Relaxed surfaces of NbV2C2 (R-3m)

Miller indices refer to the conventional cell with roughly a = 3.0 Å, c = 21.2 Å. A slab's termination, or an adsorbate's site, needn't be the most stable one. Unless it was free, the lattice is the bulk crystal's, which may come from another functional.

A (01-15) slab (12 C, 6 Nb and 12 V atoms), relaxed in r2SCAN:
30
Lattice="3.0225 0 0 1.5112 8.2756 0 0 0 26.3371" pbc="T T F"
C 3.025 1.167 7.549
C 3.026 4.431 7.534
Nb 1.514 2.818 7.673
V 1.515 5.694 7.732
V 3.025 8.17 7.896
V 3.027 4.322 9.698
C 1.514 3.014 9.816
C 3.024 8.04 9.844
Nb 3.025 1.41 9.861
V 1.51 6.694 10.031
V 1.514 2.946 11.863
Nb 1.512 0 12.057
C 3.024 1.638 12.059
C 1.511 6.635 12.065
V 3.021 5.325 12.241
V 3.024 1.563 14.096
C 1.511 0.253 14.272
C 3.021 5.25 14.278
Nb 1.511 6.889 14.28
V 1.508 3.942 14.474
V 1.512 0.195 16.306
C 1.508 3.875 16.522
Nb 3.02 5.478 16.476
C 1.51 7.124 16.493
V 3.018 2.566 16.639
V 1.509 6.994 18.441
V 1.508 1.194 18.605
Nb 1.508 4.071 18.664
C 3.019 2.457 18.803
C 3.02 5.721 18.788

A (0001) slab (4 C, 2 Nb and 4 V atoms), relaxed in r2SCAN:
10
Lattice="3.0225 0 0 -1.5112 2.6175 0 0 0 26.6118" pbc="T T F"
V 0 0 7.452
C 1.511 0.873 8.361
Nb 0 1.745 9.803
C 0 0 11.191
V 1.511 0.873 12.2
V 0 1.745 14.412
C 0 0 15.421
Nb 1.511 0.873 16.808
C 0 1.745 18.251
V 0 0 19.16

A (01-18) slab (12 C, 6 Nb and 12 V atoms), relaxed in r2SCAN:
30
Lattice="3.0225 0 0 0 9.9083 0 0 0 24.9729" pbc="T T F"
C 1.511 4.674 7.424
V 0 3.405 7.508
Nb 0 6.275 7.92
C 1.511 7.865 8.136
V 0 9.077 8.575
V 1.511 1.401 9.279
C 0 2.761 9.32
Nb 1.511 4.391 9.73
C 0 5.975 10.049
V 1.511 7.275 10.227
V 0 9.499 11.09
C 1.511 0.934 11.189
Nb 0 2.536 11.557
C 1.511 4.129 11.917
V 0 5.447 12.033
V 1.511 7.682 12.94
C 0 9 13.056
Nb 1.511 0.685 13.416
C 0 2.286 13.783
V 1.511 3.63 13.883
V 0 5.854 14.746
C 1.511 7.154 14.924
Nb 0 8.738 15.243
C 1.511 0.46 15.653
V 0 1.82 15.694
V 1.511 4.052 16.397
C 0 5.264 16.837
Nb 1.511 6.854 17.053
C 0 8.455 17.549
V 1.511 9.724 17.465

A (0 1 -1 11) slab (14 C, 7 Nb and 14 V atoms), relaxed in r2SCAN:
35
Lattice="3.0225 0 0 1.5112 11.8982 0 0 0 25.8711" pbc="T T F"
V 3.022 2.881 7.517
C 1.511 4.134 7.64
Nb 3.022 5.623 8.392
C 1.511 7.153 8.845
V 1.511 0.618 8.984
C 3.022 1.88 9.2
V 3.022 8.266 9.471
Nb 1.511 3.45 9.863
C 3.022 4.968 10.436
V 1.511 10.374 10.515
C 3.022 11.69 10.748
V 1.511 6.228 10.822
Nb 3.022 1.339 11.389
C 1.511 2.854 11.99
V 3.022 8.298 12.017
V 3.022 4.147 12.316
C 1.511 9.607 12.329
Nb 3.022 11.128 12.936
C 3.022 0.75 13.542
V 1.511 6.21 13.555
V 1.511 2.06 13.854
C 3.022 7.504 13.881
Nb 1.511 9.018 14.483
V 3.022 4.13 15.049
C 3.022 10.566 15.124
C 1.511 5.39 15.435
V 1.511 11.881 15.357
Nb 3.022 6.908 16.008
V 1.511 2.091 16.401
C 1.511 8.477 16.671
V 3.022 9.739 16.887
C 3.022 3.205 17.026
Nb 1.511 4.735 17.479
C 3.022 6.224 18.231
V 1.511 7.476 18.354
